Relaxed crystal structures

Zr4GaC3 (P63/mmc), relaxed in PBEsol:
{"group": "P6_3/mmc", "cell": {"a": 3.318, "c": 24.669}, "sites": [["Zr", "4e", 0, 0, 0.1586], ["Zr", "4f", "1/3", "2/3", 0.0528], ["Ga", "2c", "1/3", "2/3", 0.25], ["C", "2a", 0, 0, 0], ["C", "4f", "1/3", "2/3", 0.6116]]}

Y8C3O2 (C2/m), relaxed in r2SCAN:
{"group": "C2/m", "cell": {"a": 12.26, "b": 7.145, "c": 6.229, "beta": 109.34}, "sites": [["Y", "4i", 0.1187, 0, 0.7421], ["Y", "4i", 0.3778, 0, 0.2757], ["Y", "8j", 0.1221, 0.2382, 0.2593], ["C", "2a", 0, 0, 0], ["C", "4h", 0, 0.2543, 0.5], ["O", "4i", 0.2476, 0, 0.4864]]}

Y8C3O2 (C2/m), relaxed in LDA:
{"group": "C2/m", "cell": {"a": 11.988, "b": 6.978, "c": 6.122, "beta": 109.47}, "sites": [["Y", "4i", 0.1196, 0, 0.7422], ["Y", "4i", 0.3769, 0, 0.2734], ["Y", "8j", 0.1234, 0.2398, 0.2615], ["C", "2a", 0, 0, 0], ["C", "4h", 0, 0.2546, 0.5], ["O", "4i", 0.2485, 0, 0.4905]]}
